Relaxed structures: MgS0.3125Te0.6875/Zn0.6875Mg0.3125Te on MgS0.3125Te0.6875(110)

Each layer is strained to the substrate's lattice, and an alloy is one quasirandom cell.

Bulk Zn0.6875Mg0.3125Te, strained in its (110) plane (5 Mg, 16 Te and 11 Zn atoms), relaxed in r2SCAN+rVV10:
32
Lattice="8.7681 0 0 0 12.4 0 0 0 8.769" pbc="T T T"
Zn 0.015 0.083 1.112
Zn 4.362 0.083 1.112
Te 2.202 4.618 1.1
Te 6.566 4.642 1.112
Zn 0.017 6.123 1.114
Zn 4.369 6.122 1.117
Te 6.581 11.023 1.094
Te 2.179 10.95 1.161
Te 8.767 1.641 3.216
Te 4.311 7.735 3.199
Zn 2.185 9.307 3.249
Mg 6.585 9.301 3.25
Te 4.381 1.6 3.289
Zn 2.192 3.099 3.263
Zn 6.572 3.103 3.264
Te 0.076 7.672 3.287
Te 2.265 10.851 5.407
Mg 0.015 0.06 5.473
Zn 4.362 0.077 5.467
Te 2.134 4.539 5.48
Te 6.65 4.558 5.475
Zn 0.023 6.115 5.459
Mg 4.381 6.137 5.454
Te 6.497 10.922 5.481
Te 4.371 1.58 7.674
Zn 2.192 3.099 7.702
Zn 6.57 3.104 7.707
Te 0.003 7.595 7.67
Mg 2.191 9.293 7.701
Mg 6.581 9.295 7.708
Te 0.005 1.626 7.753
Te 4.387 7.648 7.753

A superlattice of the two layers (42 Mg, 10 S, 54 Te and 22 Zn atoms), relaxed in r2SCAN:
128
Lattice="8.7681 0 0 0 12.4 0 0 0 35.0508" pbc="T T T"
Mg 4.383 0.02 1.042
Mg 8.758 5.775 0.972
S 6.571 4.545 1.145
S 2.196 4.561 1.075
Te 2.157 10.816 1.196
Te 6.599 10.825 1.162
Mg 4.392 5.859 1.291
Mg 8.748 0.142 1.403
Mg 2.021 3.064 3.053
Te 8.743 7.526 3.131
Te 4.416 1.679 3.227
S 4.423 7.472 3.242
Mg 6.383 8.999 3.223
S 8.734 1.691 3.316
Mg 6.738 3.209 3.273
Mg 2.394 8.939 3.262
Mg 0.008 0.166 5.289
Mg 4.572 6.064 5.274
Mg 4.38 0.019 5.435
Te 2.208 4.599 5.356
S 6.571 4.585 5.386
Mg 8.591 5.979 5.389
Te 2.167 10.767 5.378
Te 6.605 10.783 5.368
Mg 6.568 3.426 7.637
Mg 2.188 9.174 7.638
Mg 6.588 9.211 7.638
Te 4.426 1.674 7.654
Te 8.734 1.669 7.665
Te 4.411 7.495 7.676
Te 8.749 7.508 7.666
Mg 2.206 3.285 7.8
Mg 4.394 0.004 9.84
S 2.196 4.613 9.881
S 6.578 4.597 9.874
Mg 8.762 5.825 9.858
Te 2.168 10.779 9.893
Te 6.6 10.793 9.875
Mg 8.749 0.136 9.996
Mg 4.4 5.908 10.002
Mg 2.026 3.079 11.814
S 8.737 1.686 11.934
Te 4.419 1.682 12.021
Mg 6.743 3.219 11.96
S 4.416 7.482 11.952
Te 8.744 7.547 12.009
Mg 2.394 8.953 12.002
Mg 6.38 8.997 11.957
Mg 0 0.131 13.887
Mg 4.571 6.08 14
Te 2.199 4.616 14.115
S 6.576 4.593 14.081
Te 2.164 10.777 14.098
Te 6.6 10.783 14.078
Mg 4.38 -0.001 14.217
Mg 8.585 6.013 14.284
Mg 6.556 3.29 16.211
Te 8.715 1.54 16.3
Te 4.414 7.629 16.336
Mg 2.179 3.13 16.432
Mg 2.193 9.287 16.427
Mg 6.58 9.342 16.431
Te 4.414 1.556 16.503
Te 8.745 7.642 16.53
Zn 0 0.096 18.533
Te 6.571 4.735 18.645
Zn 4.382 6.227 18.59
Te 6.578 11.022 18.618
Zn 4.376 0.088 18.705
Te 2.195 4.735 18.699
Te 2.182 10.966 18.657
Zn 0.001 6.224 18.756
Te 0.004 1.673 20.66
Te 4.315 7.814 20.704
Te 4.381 1.645 20.845
Zn 6.577 3.146 20.772
Zn 2.192 3.154 20.81
Zn 2.187 9.385 20.791
Mg 6.584 9.376 20.822
Te 0.072 7.767 20.9
Mg 0.015 0.148 22.974
Zn 4.361 0.143 23.033
Te 2.136 4.593 23.032
Te 6.646 4.608 22.997
Zn 0.021 6.166 23.028
Mg 4.379 6.202 22.962
Te 2.259 10.927 22.953
Te 6.505 11.001 23.04
Te 4.374 1.654 25.228
Te 0 7.659 25.22
Mg 2.19 9.349 25.233
Te 0.005 1.687 25.289
Zn 2.192 3.168 25.265
Zn 6.574 3.18 25.255
Te 4.388 7.703 25.281
Mg 6.582 9.356 25.252
Zn 0.014 0.143 27.427
Zn 4.367 0.139 27.415
Te 2.202 4.68 27.442
Zn 0.015 6.184 27.422
Zn 4.373 6.192 27.439
Te 6.582 11.075 27.411
Te 6.568 4.699 27.452
Te 2.183 11.008 27.463
Te 4.32 7.811 29.536
Te 4.383 1.648 29.587
Te -0.001 1.671 29.568
Zn 2.19 3.138 29.604
Zn 6.576 3.145 29.614
Te 0.068 7.763 29.561
Zn 2.189 9.388 29.565
Mg 6.583 9.399 29.596
Zn 0.015 6.166 31.676
Te 2.257 10.918 31.747
Zn 4.359 0.149 31.764
Te 2.129 4.6 31.812
Te 6.642 4.617 31.829
Mg 4.372 6.203 31.788
Te 6.503 10.995 31.847
Mg 0.016 0.157 31.889
Te 4.374 1.737 33.917
Te 0.004 7.574 33.893
Mg 6.579 9.239 33.977
Mg 2.187 9.261 33.972
Zn 2.197 3.262 34.125
Te 0.004 1.755 34.18
Zn 6.568 3.254 34.158
Te 4.378 7.597 34.162
